Relaxed structures from a DFT study of these cases:
- an O vacancy with 2 N in place of 2 O beside it near the interface of amorphous HfO2 on amorphous In2O3
- an O vacancy near the interface of amorphous HfO2 on amorphous In2O3

They can include metastable forms and reference structures, such as a clean host or a free molecule. Learned potentials proposed many of the starting structures, and made any amorphous part.

A periodic cell (Hf40In52N2O155, charge +4, net moment 2 μB), relaxed in r2SCAN:
249
Lattice="11 0 0 0 11 0 0 0 26.2338" pbc="T T T"
O 10.834 9.497 0.098
O 0.056 4.489 0.192
Hf 5.254 5.479 0.255
O 5.797 9.516 0.271
O 9.511 7.231 0.444
Hf 7.745 8.214 0.437
O 1.05 0.813 0.536
In 9.763 0.261 0.574
O 7.684 0.842 0.621
O 3.676 6.598 0.608
O 2.773 3.721 0.974
In 1.609 5.746 0.96
O 2.745 9.616 1.283
In 5.709 0.395 1.374
In 0.743 2.885 1.359
O 3.737 1.268 1.565
In 4.391 8.358 1.569
O 9.879 1.972 1.814
O 8.653 9.521 1.764
In 7.941 2.926 2.011
O 6.497 7.571 1.977
O 5.468 4.79 2.081
In 10.636 8.493 2.103
O 1.265 7.258 2.443
In 2.139 0.177 2.542
O 6.058 2.14 2.514
In 4.135 3.151 2.659
O 0.841 4.635 2.706
O 8.222 4.728 3.132
O 5.605 10.238 3.222
O 1.342 1.961 3.282
O 0.225 10.254 3.258
In 7.421 9.107 3.42
In 6.521 5.996 3.466
O 4.131 7.618 3.529
In 10.165 5.439 3.693
O 9.583 7.507 3.672
In 10.239 1.369 3.852
O 8.209 1.946 3.964
In 2.344 6.611 4.093
O 3.352 4.617 4.214
In 6.331 1.005 4.47
O 2.747 10.576 4.521
O 4.314 2.119 4.558
In 1.446 3.645 4.594
O 10.319 3.396 4.678
O 6.917 7.608 4.75
In 4.328 9.166 4.913
O 7.878 10.428 4.945
O 0.832 5.632 5.272
In 0.913 9.79 5.316
In 8.276 3.618 5.371
O 6.336 5.038 5.364
O 10.656 0.567 5.718
In 8.897 7.591 5.664
O 2.198 8.089 5.664
In 4.711 3.834 5.778
O 9.094 5.544 5.793
In 3.213 1.029 6.044
O 6.682 2.463 6.077
O 5.158 10.845 6.103
O 1.785 2.725 6.458
O 10.354 8.926 6.505
O 4.66 8.054 6.692
In 8.951 10.62 6.652
In 10.718 5.04 7.029
In 6.094 6.443 6.976
O 4.229 5.328 7.327
O 7.634 8.014 7.267
O 1.891 10.956 7.347
O 4.208 2.451 7.39
O 9.663 3.162 7.434
In 2.833 7.004 7.395
In 0.274 1.636 7.513
In 6.003 1.4 7.675
In 5.836 9.4 7.871
O 1.588 5.248 8.071
O 7.413 10.85 8.098
O 10.098 0.078 8.372
In 2.872 3.669 8.436
O 10.198 6.654 8.359
O 7.284 5.195 8.516
In 0.125 9.085 8.549
O 4.714 -0.001 8.844
O 5.839 7.65 9.029
In 8.264 7.105 9.057
O 1.789 7.792 9.069
O 1.515 2.183 9.318
In 8.641 3.449 9.306
In 2.653 0.322 9.356
O 6.607 2.453 9.399
In 0.641 6.008 9.842
O 9.443 8.826 9.844
O 10.412 4.309 9.967
In 5.885 4.54 9.952
In 8.722 10.806 10.048
O 1.069 10.243 10.116
O 3.944 3.937 10.216
In 5.665 0.907 10.606
O 9.333 1.769 10.636
O 6.751 10.104 10.802
In 5.816 8.079 11.032
In 0.435 2.859 11.102
O 7.724 7.117 11.087
O 3.689 0.73 11.186
O 7.611 4.164 11.225
N 3.705 8.523 11.344
In 1.626 8.786 11.406
O 1.559 4.881 11.519
O 5.381 5.943 11.515
O 0.248 7.227 11.578
In 9.35 8.083 11.943
In 3.551 5.084 12.081
O 8.938 10.076 12.345
O 6.628 1.378 12.397
In 8.372 2.59 12.403
In 7.352 5.659 12.68
O 1.328 1.804 12.83
O 10.295 3.569 12.83
In 3.383 1.719 12.904
In 0.03 5.517 13.071
O 5.965 8.62 13.099
In 6.923 10.453 13.093
O 0.963 9.573 13.182
O 4.367 3.482 13.271
O 9.155 6.486 13.291
O 3.413 6.483 13.78
In 10.277 10.6 13.844
O 9.417 1.475 13.956
O 4.579 0.222 14.097
O 7.357 3.513 14.171
O 1.462 4.213 14.336
O 6.012 5.913 14.294
Hf 0.317 2.585 14.557
Hf 5.014 7.721 14.63
In 2.105 9.968 14.83
Hf 5.472 4.03 14.913
O 0.497 6.482 14.882
N 4.163 9.971 14.9
O 7.23 0.118 15.136
O 9.426 9.119 15.076
O 0.696 0.458 15.256
Hf 2.34 5.738 15.376
Hf 8.104 2.07 15.536
O 9.761 3.372 15.664
O 6.564 8.155 15.816
O 3.625 4.083 15.904
O 1.383 8.493 16.019
O 5.968 2.338 16.077
Hf 10.472 7.734 16.113
Hf 5.227 0.394 16.153
O 9.156 6 16.278
O 3.706 7.382 16.268
O 9.321 0.773 16.581
O 1.095 2.491 16.563
O 6.045 5.043 16.728
Hf 8.354 10.011 16.7
Hf 7.309 6.739 16.947
O 3.768 1.002 17.315
Hf 0.326 0.639 17.439
Hf 9.415 4.369 17.357
O 1.893 5.331 17.373
O 8.793 8.086 17.444
O 10.424 9.777 17.435
O 6.34 10.361 17.438
O 8.019 2.898 17.495
Hf 2.623 3.365 17.54
Hf 2.533 8.238 17.677
O 1.838 10.209 17.966
O 0.418 7.382 18.1
Hf 6.378 3.798 18.19
O 7.855 5.254 18.528
O 4.462 3.206 18.558
O 6.534 7.522 18.638
O 10.773 4.363 18.762
O 4.036 9.196 18.777
O 1.683 1.681 18.924
O 8.306 10.115 18.936
O 10.201 1.467 19.01
Hf 3.183 0.242 19.155
Hf 10.073 8.663 19.167
Hf 6.282 9.488 19.296
Hf 1.11 5.886 19.429
O 2.79 7.037 19.426
O 2.241 4.065 19.575
O 5.133 0.073 19.858
Hf 0.336 2.872 20.085
O 5.967 4.578 20.149
O 8.911 7.322 20.061
Hf 8.899 0.568 20.365
Hf 7.073 6.481 20.351
O 7.205 1.901 20.549
Hf 4.077 3.596 20.525
O 10.507 10.12 20.497
O 0.351 7.612 20.689
Hf 3.602 8.318 20.726
O 5.513 7.922 20.817
O 2.396 10.045 20.816
O 3.591 1.665 20.922
O 7.096 10.219 21.121
O 0.314 5.011 21.17
O 9.66 2.442 21.264
O 8.496 5.137 21.267
Hf 5.718 0.81 21.642
Hf 7.438 3.564 21.797
O 1.206 2.565 21.917
O 3.258 4.798 21.886
Hf 9.816 6.585 21.936
Hf 0.784 9.287 22.024
O 5.401 2.865 22.227
O 7.732 7.522 22.157
O 2.577 7.883 22.35
O 9.083 0.199 22.356
O 4.266 10.857 22.701
Hf 2.599 1.133 22.75
O 6.318 5.144 22.77
O 9.934 8.565 22.791
O 0.773 0.267 22.9
Hf 7.968 9.558 22.931
Hf 1.292 4.49 22.981
Hf 10.239 1.71 23.13
O 0.4 6.377 23.395
O 6.748 0.291 23.543
O 8.149 2.883 23.487
Hf 4.434 4.478 23.55
O 6.101 8.782 23.697
O 2.997 2.817 23.786
Hf 6.731 6.826 23.807
O 10.764 3.547 23.876
O 8.936 6.233 24.025
O 1.088 8.979 24.084
O 4.721 6.411 24.268
Hf 2.613 7.277 24.314
O 2.576 5.226 24.365
Hf 4.988 10.252 24.576
O 2.922 0.419 24.777
O 9.393 1.098 24.892
Hf 10.406 7.816 24.86
O 8.43 8.885 24.867
Hf 7.4 1.749 25.065
O 3.523 8.924 25.069
In 9.417 4.552 25.221
O 5.017 3.838 25.397
O 5.398 1.119 25.521
In 3.516 2.222 25.849
O 6.859 6.506 25.823
O 1.208 7.269 25.798
Hf 1.793 10.037 25.791
O 7.873 3.499 26.154

A periodic cell (Hf40In52N2O155, charge +2), relaxed in r2SCAN:
249
Lattice="11 0 0 0 11 0 0 0 26.2338" pbc="T T T"
O 10.816 9.458 0.097
O 0.065 4.462 0.179
Hf 5.228 5.432 0.255
O 5.775 9.466 0.282
O 9.493 7.186 0.412
Hf 7.74 8.188 0.429
In 9.765 0.24 0.547
O 1.046 0.76 0.552
O 7.685 0.792 0.6
O 3.681 6.549 0.704
In 1.6 5.743 0.942
O 2.785 3.672 0.972
O 2.754 9.569 1.283
In 5.734 0.347 1.393
In 0.75 2.861 1.361
O 3.758 1.22 1.585
In 4.415 8.328 1.614
O 9.883 1.936 1.812
O 8.656 9.485 1.771
In 7.957 2.902 2.014
O 6.543 7.554 2.027
O 5.521 4.747 2.072
In 10.623 8.49 2.124
In 2.152 0.138 2.547
O 6.089 2.098 2.517
O 1.234 7.232 2.459
In 4.168 3.114 2.654
O 0.858 4.617 2.689
O 8.31 4.748 3.001
O 1.357 1.934 3.272
O 0.248 10.227 3.292
O 5.677 10.207 3.26
In 6.619 5.933 3.454
In 7.472 9.032 3.478
O 4.156 7.639 3.579
In 10.189 5.436 3.701
O 9.558 7.526 3.713
In 10.261 1.336 3.856
O 8.231 1.932 3.987
In 2.377 6.602 4.088
O 3.38 4.597 4.185
In 6.378 0.959 4.517
O 2.783 10.572 4.536
O 4.367 2.108 4.566
In 1.471 3.633 4.577
O 10.346 3.374 4.65
O 6.943 7.514 4.828
In 4.368 9.156 5.008
O 7.953 10.366 4.99
O 6.449 4.916 5.324
O 0.85 5.632 5.25
In 0.969 9.788 5.363
In 8.352 3.544 5.468
O 10.69 0.563 5.739
O 2.293 8.087 5.666
In 4.755 3.813 5.763
O 9.141 5.526 5.787
In 8.963 7.584 5.754
In 3.265 1.021 6.065
O 6.754 2.377 6.148
O 5.183 10.861 6.13
O 1.836 2.689 6.414
O 10.43 8.917 6.564
In 9.021 10.602 6.71
O 4.767 8.083 6.822
In 6.209 6.414 6.901
In 10.762 5.053 7.058
O 4.323 5.362 7.186
O 4.25 2.461 7.42
O 9.677 3.147 7.381
In 2.933 6.992 7.387
O 7.668 7.985 7.351
O 1.939 10.933 7.377
In 0.344 1.646 7.52
In 6.027 1.389 7.767
O 1.675 5.237 7.999
In 5.922 9.351 8.092
O 7.478 10.849 8.141
O 10.205 0.091 8.424
O 10.21 6.632 8.393
In 2.966 3.699 8.488
O 7.352 5.213 8.523
In 0.251 9.106 8.642
O 4.767 10.986 8.919
O 1.887 7.759 9.017
In 8.278 7.115 9.202
O 1.595 2.192 9.297
In 8.723 3.488 9.284
O 5.976 7.637 9.279
In 2.705 0.331 9.402
O 6.631 2.48 9.493
O 10.591 4.258 9.789
In 0.757 6.006 9.801
O 9.498 8.866 9.81
O 4.036 4.391 10.11
In 6.061 4.591 10.101
In 8.739 10.847 10.056
O 1.312 10.088 10.253
O 9.397 1.824 10.605
In 5.677 0.94 10.733
O 6.758 10.139 10.844
In 0.463 2.879 11.09
O 3.679 1.042 11.155
O 7.912 4.317 11.187
O 7.923 7.198 11.295
In 5.71 7.982 11.288
O 1.665 4.832 11.495
O 0.378 7.203 11.505
In 2.056 8.63 11.514
O 5.747 5.795 11.824
In 9.61 8.239 11.914
In 3.655 5.433 12.037
N 3.737 7.69 12.233
O 9.081 10.234 12.208
In 8.408 2.676 12.355
O 6.732 1.423 12.454
O 1.176 1.754 12.8
O 10.297 3.719 12.815
In 7.656 5.75 12.887
In 3.243 1.886 12.954
In 0.256 5.561 13.002
O 0.881 9.432 13.142
In 7.129 10.493 13.103
O 4.385 3.54 13.161
O 6.203 8.695 13.224
O 9.472 6.847 13.567
In 10.39 10.771 13.724
O 9.365 1.573 13.917
O 4.4 0.374 14.088
O 7.328 3.736 14.092
O 1.509 4.151 14.315
O 4.034 5.886 14.274
Hf 4.955 7.827 14.539
Hf 0.25 2.645 14.583
O 6.482 6.211 14.629
Hf 5.375 4.276 14.798
O 0.778 6.513 14.786
In 2.019 9.838 14.821
O 9.267 9.366 14.905
N 4.066 10.099 14.869
O 7.121 0.25 15.127
O 0.712 0.531 15.22
Hf 8.005 2.187 15.464
Hf 2.434 5.58 15.496
Hf 10.186 7.638 15.502
O 9.694 3.46 15.628
O 3.576 3.838 15.929
O 5.897 2.5 15.978
O 3.323 7.594 16.042
O 6.266 8.397 15.953
O 0.891 8.667 16.043
Hf 5.133 0.541 16.094
O 9.05 5.977 16.118
O 9.234 0.908 16.506
O 0.955 2.567 16.591
Hf 7.16 6.796 16.702
Hf 8.282 10.118 16.655
O 5.738 5.19 16.77
O 8.773 8.121 17.144
O 3.644 1.092 17.31
Hf 9.338 4.442 17.332
Hf 0.208 0.702 17.409
O 7.926 2.998 17.426
O 1.941 5.253 17.421
O 10.226 9.986 17.545
O 6.262 10.609 17.464
Hf 2.595 3.211 17.569
Hf 2.235 8.289 17.582
O 1.707 10.25 17.918
Hf 6.25 3.875 18.087
O 0.378 7.33 18.114
O 7.749 5.344 18.39
O 6.506 7.573 18.525
O 4.439 3.137 18.604
O 3.874 9.205 18.661
O 10.694 4.39 18.756
O 1.571 1.655 18.931
O 8.186 10.052 18.901
O 10.087 1.502 19.011
Hf 10.002 8.617 19.024
Hf 3.081 0.208 19.125
Hf 6.198 9.493 19.182
Hf 1.091 5.864 19.421
O 2.729 7.046 19.358
O 2.186 4 19.603
O 8.858 7.304 19.987
O 4.966 10.924 19.952
Hf 0.245 2.885 20.078
O 5.93 4.579 20.11
Hf 7.016 6.49 20.212
Hf 8.832 0.504 20.326
O 10.409 10.038 20.442
O 7.133 1.83 20.544
Hf 4.035 3.561 20.535
Hf 3.551 8.334 20.612
O 0.286 7.559 20.686
O 5.448 7.879 20.714
O 2.291 10.042 20.774
O 3.504 1.64 20.921
O 7.036 10.171 21.09
O 0.255 4.974 21.174
O 8.425 5.119 21.193
O 9.563 2.442 21.256
Hf 5.67 0.753 21.639
Hf 7.396 3.529 21.75
O 1.108 2.534 21.929
O 3.206 4.768 21.9
Hf 9.753 6.56 21.874
Hf 0.713 9.251 21.962
O 7.667 7.475 22.114
O 5.344 2.83 22.197
O 9.034 0.161 22.324
O 2.542 7.876 22.27
Hf 2.534 1.095 22.739
O 4.205 10.83 22.72
O 6.29 5.054 22.824
O 9.872 8.523 22.768
O 0.709 0.232 22.868
Hf 7.916 9.509 22.886
Hf 1.232 4.456 22.979
Hf 10.179 1.692 23.089
O 8.083 2.818 23.449
O 0.355 6.356 23.385
O 6.7 0.238 23.531
Hf 4.388 4.429 23.553
O 6.065 8.733 23.687
O 2.944 2.771 23.791
Hf 6.699 6.769 23.784
O 10.694 3.527 23.874
O 8.886 6.198 24.007
O 1.046 8.951 24.04
Hf 2.566 7.252 24.219
O 4.675 6.369 24.26
O 2.521 5.202 24.365
Hf 4.956 10.206 24.567
O 2.878 0.367 24.79
Hf 10.375 7.79 24.825
O 9.368 1.068 24.871
O 8.408 8.867 24.854
Hf 7.379 1.709 25.046
O 3.492 8.864 25.034
In 9.397 4.55 25.24
O 4.982 3.788 25.397
O 5.38 1.063 25.527
O 6.808 6.498 25.826
O 1.213 7.274 25.774
Hf 1.779 9.955 25.789
In 3.495 2.156 25.854
O 7.864 3.455 26.139

A periodic cell (Hf40In52N2O155, charge +3, net moment 1 μB), relaxed in r2SCAN:
249
Lattice="11 0 0 0 11 0 0 0 26.2338" pbc="T T T"
O 10.857 9.459 0.103
Hf 7.67 8.139 0.255
O 5.786 9.47 0.278
Hf 5.567 5.432 0.366
O 9.455 7.198 0.397
O 1.051 0.756 0.514
O 10.906 4.482 0.457
O 3.855 6.392 0.531
In 9.71 0.167 0.569
O 7.661 0.837 0.635
In 1.778 5.576 0.609
O 2.659 3.608 0.963
In 0.699 2.748 1.249
O 2.708 9.521 1.281
In 5.69 0.332 1.366
In 4.363 8.237 1.425
O 3.728 1.226 1.549
O 6.425 7.174 1.655
O 8.585 9.404 1.695
O 9.837 1.894 1.828
In 7.898 2.896 2.025
In 10.611 8.394 1.975
O 5.522 4.58 2.144
O 1.468 7.263 2.157
In 2.103 0.158 2.486
O 6.076 1.999 2.584
In 4.129 3.036 2.679
O 1.062 5.106 2.85
O 8.188 4.77 2.99
O 0.182 10.224 3.128
O 1.352 2.043 3.197
O 5.556 10.161 3.214
O 4.241 7.49 3.431
In 7.42 9.209 3.364
In 10.082 5.363 3.537
In 6.428 5.952 3.473
O 10.003 7.462 3.749
In 10.252 1.42 3.859
In 2.407 6.492 3.94
O 8.234 2.061 4.06
O 3.456 4.514 4.177
In 6.322 0.994 4.521
O 7.153 7.58 4.498
O 2.675 10.599 4.48
O 4.324 2.034 4.612
O 10.434 3.476 4.558
In 1.535 3.657 4.642
In 4.217 9.092 4.836
O 7.887 10.501 4.895
In 0.816 9.688 5.13
O 6.375 5.042 5.417
O 2.214 8.101 5.375
In 8.303 3.608 5.512
O 1.302 5.599 5.646
In 8.962 7.517 5.625
O 10.669 0.532 5.676
O 9.263 5.486 5.683
In 4.759 3.748 5.819
In 3.187 0.933 6.09
O 5.106 10.733 6.098
O 6.656 2.438 6.152
O 1.781 2.61 6.422
O 10.346 8.914 6.475
O 4.603 7.919 6.589
In 8.955 10.587 6.637
In 10.771 4.969 7.081
In 6.001 6.359 7.114
In 2.617 6.769 7.112
O 7.597 7.901 7.142
O 4.17 5.204 7.321
O 4.184 2.354 7.444
O 9.622 3.132 7.392
In 0.312 1.589 7.532
O 1.881 10.902 7.456
In 5.997 1.349 7.761
In 5.761 9.348 7.759
O 7.401 10.773 8.042
O 1.56 5.074 8.233
O 10.13 6.548 8.332
O 10.102 0.085 8.359
In 0.239 9.168 8.525
In 2.935 3.61 8.558
O 7.237 5.149 8.579
O 1.736 7.723 8.776
O 4.745 10.921 8.911
In 8.24 7.135 9.015
O 5.902 7.676 9.002
In 2.686 0.305 9.446
O 1.508 2.144 9.352
In 8.622 3.45 9.354
O 6.613 2.409 9.463
In 0.625 6.051 9.84
O 9.48 8.821 9.762
O 10.392 4.309 9.973
In 5.884 4.501 10.092
In 8.77 10.802 10.053
O 1.125 10.181 10.202
O 3.946 3.924 10.344
In 5.691 0.849 10.695
O 9.322 1.771 10.657
O 6.862 10.096 10.841
In 5.839 8.134 11.034
In 0.406 2.876 11.124
O 7.718 7.146 11.065
N 3.701 8.501 11.111
O 3.709 0.81 11.245
O 7.6 4.159 11.304
O 1.56 4.941 11.529
O 5.381 6.04 11.527
O 0.3 7.295 11.556
In 1.694 8.819 11.603
In 9.378 8.081 11.873
In 3.523 5.301 12.162
O 9.101 10.084 12.35
O 6.668 1.331 12.456
In 8.385 2.583 12.491
In 7.338 5.69 12.736
O 1.323 1.888 12.818
In 3.387 2.064 12.827
O 10.275 3.596 12.844
In 0.044 5.523 13.075
O 5.777 8.807 13.1
In 7.1 10.42 13.14
O 4.468 3.749 13.235
O 9.169 6.496 13.203
O 1.216 9.616 13.389
O 3.338 6.709 13.799
In 10.413 10.584 13.914
O 9.492 1.478 14.031
O 7.376 3.493 14.236
O 3.992 0.922 14.432
O 1.457 4.309 14.39
O 6.031 5.973 14.362
Hf 0.362 2.641 14.6
Hf 4.962 7.808 14.71
O 0.456 6.616 14.772
In 2.508 10.413 14.778
Hf 5.491 4.086 14.996
O 7.197 0.205 15.123
O 9.429 9.133 15.066
O 0.766 0.428 15.3
Hf 2.293 5.903 15.517
Hf 8.198 2.144 15.646
O 9.836 3.492 15.696
O 6.656 8.294 15.758
N 4.081 9.523 15.792
O 3.653 4.082 15.906
Hf 5.127 0.5 16.11
O 8.963 6.137 16.103
Hf 10.467 7.694 16.149
O 6.091 2.423 16.274
O 4.036 6.907 16.375
O 1.571 7.827 16.473
O 9.376 0.735 16.615
O 1.138 2.407 16.561
Hf 8.325 10.02 16.632
O 6.106 5.062 16.776
Hf 7.211 6.838 16.932
Hf 9.505 4.629 17.341
O 1.734 5.12 17.323
Hf 0.419 0.57 17.449
O 3.807 1.136 17.408
Hf 3.163 8.46 17.379
O 10.592 9.613 17.376
O 6.36 10.466 17.405
Hf 2.692 3.277 17.51
O 8.666 8.169 17.485
O 8.226 3.035 17.559
O 2.024 10.202 17.963
O 10.731 6.781 18.07
Hf 6.475 3.78 18.185
O 7.887 5.39 18.52
O 4.533 3.325 18.563
O 10.754 4.202 18.787
O 6.409 7.641 18.782
O 1.718 1.655 18.913
O 8.37 10.202 18.904
O 10.287 1.365 19.045
Hf 10.063 8.602 19.119
O 2.848 6.885 19.174
O 4.165 9.177 19.217
Hf 6.364 9.683 19.219
Hf 3.198 0.274 19.284
Hf 1.088 5.829 19.263
O 2.271 4.012 19.565
O 5.234 0.293 19.745
Hf 0.382 2.821 20.068
O 8.933 7.37 20.147
O 6.118 4.48 20.198
Hf 7.17 6.409 20.297
Hf 8.974 0.578 20.379
Hf 4.119 3.641 20.503
O 0.452 7.653 20.522
O 10.479 10.067 20.485
O 7.287 1.871 20.628
Hf 3.76 7.797 20.634
O 3.648 1.746 20.92
O 2.203 10.571 21.011
O 0.334 5.004 21.13
O 7.03 10.155 21.139
O 9.708 2.432 21.289
O 8.532 5.136 21.325
O 5.428 7.045 21.276
Hf 5.725 0.853 21.621
O 1.215 2.536 21.943
Hf 7.479 3.551 21.851
O 3.26 4.819 21.906
Hf 9.923 6.576 21.896
Hf 0.811 9.348 21.927
O 5.43 2.848 22.25
O 7.764 7.526 22.191
O 2.618 8.122 22.172
O 9.103 0.191 22.383
Hf 2.546 1.035 22.658
O 9.978 8.548 22.747
O 4.306 10.872 22.686
Hf 1.34 4.452 22.933
Hf 8.013 9.546 22.927
O 6.393 4.928 23.042
O 0.71 0.282 23.078
Hf 10.252 1.735 23.172
O 0.694 6.469 23.176
Hf 6.338 6.891 23.454
O 6.77 0.36 23.566
O 8.257 2.895 23.553
Hf 4.423 4.385 23.588
O 6.115 8.899 23.695
O 3.048 2.766 23.751
O 4.431 6.468 23.833
O 10.861 3.555 23.977
O 9.323 6.219 23.999
O 1.099 8.979 24.03
Hf 2.517 7.255 24.098
O 2.478 5.156 24.493
Hf 4.943 10.301 24.545
O 2.945 0.375 24.767
Hf 10.41 7.836 24.793
O 8.547 9.027 24.875
O 9.4 1.139 24.967
O 3.509 8.864 25.03
Hf 7.411 1.743 25.055
In 9.406 4.543 25.231
O 6.809 6.58 25.415
O 5.389 1.126 25.55
O 4.975 3.896 25.479
O 1.204 7.237 25.722
Hf 1.808 9.973 25.722
In 3.512 2.205 25.806
O 7.772 3.587 26.191

A periodic cell (Hf40In52N2O155, charge +1, net moment 1 μB), relaxed in r2SCAN:
249
Lattice="11 0 0 0 11 0 0 0 26.2338" pbc="T T T"
O 10.866 9.481 0.096
Hf 7.675 8.161 0.27
O 5.781 9.484 0.27
O 10.908 4.517 0.417
Hf 5.523 5.486 0.355
O 9.457 7.21 0.377
O 1.036 0.814 0.523
O 3.822 6.449 0.498
In 9.755 0.212 0.587
O 7.673 0.839 0.644
In 1.703 5.681 0.77
O 2.667 3.675 0.961
O 2.814 9.674 1.196
In 5.67 0.352 1.361
In 0.713 2.853 1.364
In 4.321 8.26 1.456
O 3.72 1.289 1.552
O 6.418 7.194 1.654
O 8.607 9.402 1.7
O 9.845 1.94 1.849
In 7.894 2.9 2.026
In 10.671 8.369 1.981
O 5.51 4.621 2.126
O 1.494 7.337 2.164
In 2.101 0.173 2.484
O 6.062 2.027 2.574
In 4.124 3.078 2.678
O 0.988 4.826 2.867
O 8.177 4.748 3.045
O 0.175 10.228 3.128
O 5.573 10.178 3.21
O 1.332 1.987 3.257
O 4.232 7.477 3.438
In 7.44 9.214 3.365
In 6.41 5.966 3.482
In 10.091 5.336 3.59
O 9.969 7.444 3.753
In 10.234 1.4 3.88
In 2.309 6.488 3.874
O 8.207 2.016 4.045
O 3.441 4.527 4.177
In 6.307 0.981 4.517
O 7.126 7.597 4.507
O 2.682 10.577 4.478
O 4.318 2.03 4.608
O 10.378 3.423 4.67
In 1.508 3.638 4.651
In 4.211 9.062 4.851
O 7.88 10.481 4.926
In 0.808 9.672 5.122
O 6.358 5.041 5.424
O 2.204 8.086 5.362
In 8.284 3.591 5.496
O 1.236 5.602 5.611
In 8.934 7.515 5.64
O 10.671 0.508 5.692
O 9.225 5.485 5.707
In 4.743 3.744 5.807
In 3.184 0.921 6.086
O 5.101 10.723 6.109
O 6.648 2.425 6.153
O 1.794 2.6 6.427
O 10.339 8.898 6.48
O 4.596 7.912 6.609
In 8.962 10.572 6.659
In 10.733 4.953 7.095
In 2.583 6.751 7.07
In 5.979 6.334 7.153
O 7.571 7.892 7.169
O 4.134 5.197 7.284
O 9.608 3.101 7.414
In 0.315 1.594 7.536
O 4.186 2.346 7.452
O 1.883 10.904 7.468
In 5.994 1.339 7.768
In 5.755 9.326 7.789
O 7.4 10.762 8.062
O 1.544 5.064 8.205
O 10.114 0.087 8.375
O 10.089 6.508 8.364
In 0.268 9.197 8.541
In 2.952 3.633 8.554
O 7.226 5.138 8.594
O 1.703 7.706 8.715
O 4.744 10.907 8.928
O 5.874 7.652 9.037
In 8.215 7.135 9.055
O 1.529 2.156 9.35
In 8.657 3.422 9.365
In 2.7 0.333 9.455
O 6.62 2.383 9.481
O 9.497 8.831 9.742
In 0.638 6.049 9.836
O 10.435 4.277 9.951
In 8.742 10.781 10.056
In 5.956 4.457 10.162
O 1.218 10.134 10.225
O 3.968 4.055 10.307
In 5.697 0.829 10.712
O 9.342 1.732 10.66
O 6.823 10.057 10.859
In 0.452 2.894 11.137
O 7.714 7.211 11.094
In 5.704 8.033 11.09
O 3.719 0.95 11.23
N 3.57 7.626 11.233
O 7.729 4.137 11.289
O 1.563 4.891 11.538
O 0.323 7.292 11.538
In 1.877 8.733 11.562
O 5.614 5.892 11.7
In 9.419 8.08 11.848
In 3.546 5.51 12.033
O 9.099 10.08 12.34
O 6.69 1.326 12.463
In 8.422 2.551 12.484
O 1.348 1.889 12.838
In 3.402 2.193 12.832
In 7.426 5.65 12.802
O 10.295 3.592 12.86
In 0.09 5.526 13.059
O 5.714 8.835 13.116
In 7.098 10.393 13.12
O 9.225 6.507 13.211
O 4.44 3.887 13.253
O 1.269 9.634 13.297
O 3.429 6.684 13.91
In 10.45 10.564 13.868
O 9.499 1.458 14.031
O 7.378 3.536 14.216
O 3.999 0.973 14.406
O 1.45 4.306 14.433
Hf 0.365 2.636 14.598
O 6.186 6.064 14.564
Hf 4.974 7.846 14.749
In 2.533 10.449 14.692
O 0.503 6.635 14.753
Hf 5.494 4.139 14.998
O 9.455 9.129 15.043
O 7.182 0.204 15.106
O 0.769 0.404 15.287
Hf 2.321 5.897 15.53
Hf 8.196 2.128 15.633
O 9.83 3.474 15.696
O 6.694 8.405 15.787
N 4.058 9.553 15.788
O 3.66 4.084 15.926
Hf 5.117 0.522 16.095
O 8.969 6.117 16.058
Hf 10.477 7.684 16.129
O 6.085 2.44 16.239
O 4.083 6.942 16.443
O 1.578 7.803 16.5
O 9.354 0.713 16.604
O 1.138 2.386 16.56
Hf 8.294 9.982 16.602
O 6.053 5.049 16.836
Hf 7.194 6.81 16.826
Hf 9.5 4.628 17.33
O 1.741 5.106 17.333
Hf 0.408 0.553 17.432
O 3.795 1.139 17.404
O 8.667 8.134 17.447
Hf 3.16 8.479 17.384
O 10.597 9.59 17.357
O 6.35 10.518 17.418
O 8.222 3.025 17.547
Hf 2.691 3.261 17.512
O 2.008 10.205 17.98
O 10.715 6.753 18.053
Hf 6.475 3.759 18.196
O 7.888 5.394 18.484
O 4.532 3.296 18.57
O 6.413 7.646 18.741
O 10.748 4.186 18.772
O 1.706 1.647 18.911
O 8.368 10.169 18.885
O 10.276 1.353 19.029
Hf 10.052 8.596 19.096
O 2.838 6.872 19.181
O 4.153 9.169 19.23
Hf 6.353 9.68 19.203
Hf 3.184 0.274 19.291
Hf 1.082 5.82 19.251
O 2.264 3.997 19.562
O 5.216 0.284 19.752
Hf 0.373 2.811 20.057
O 8.933 7.362 20.129
O 6.118 4.486 20.184
Hf 7.165 6.417 20.25
Hf 8.961 0.567 20.363
Hf 4.118 3.64 20.5
O 0.445 7.66 20.505
O 10.467 10.062 20.469
O 7.277 1.879 20.604
Hf 3.756 7.773 20.637
O 3.635 1.748 20.919
O 2.187 10.582 21.015
O 0.325 5.009 21.109
O 7.037 10.171 21.117
O 9.699 2.426 21.27
O 8.521 5.143 21.309
O 5.439 7.043 21.254
Hf 5.72 0.857 21.619
Hf 7.471 3.557 21.839
O 1.207 2.542 21.932
O 3.27 4.852 21.869
Hf 9.91 6.584 21.886
Hf 0.805 9.344 21.919
O 5.425 2.857 22.227
O 7.762 7.548 22.167
O 2.609 8.119 22.165
O 9.098 0.197 22.367
Hf 2.539 1.049 22.661
O 9.971 8.561 22.735
O 4.299 10.886 22.685
Hf 1.335 4.467 22.913
Hf 8.005 9.556 22.92
O 6.393 4.935 23.031
O 0.703 0.295 23.085
Hf 10.241 1.744 23.164
O 0.674 6.477 23.159
O 8.243 2.879 23.532
Hf 6.367 6.894 23.454
O 6.766 0.364 23.557
Hf 4.411 4.416 23.576
O 3.046 2.79 23.731
O 6.103 8.906 23.673
O 4.452 6.498 23.831
O 10.838 3.579 23.938
O 9.292 6.237 23.978
O 1.092 8.988 24.018
Hf 2.512 7.261 24.108
O 2.5 5.173 24.423
Hf 4.942 10.306 24.549
O 2.942 0.423 24.756
Hf 10.404 7.852 24.787
O 8.53 9.03 24.863
O 9.4 1.133 24.956
O 3.492 8.896 24.989
Hf 7.417 1.745 25.064
In 9.412 4.57 25.225
O 6.81 6.595 25.42
O 5.387 1.145 25.547
O 4.975 3.929 25.465
O 1.182 7.223 25.694
Hf 1.802 10.028 25.704
In 3.496 2.252 25.811
O 7.8 3.572 26.177
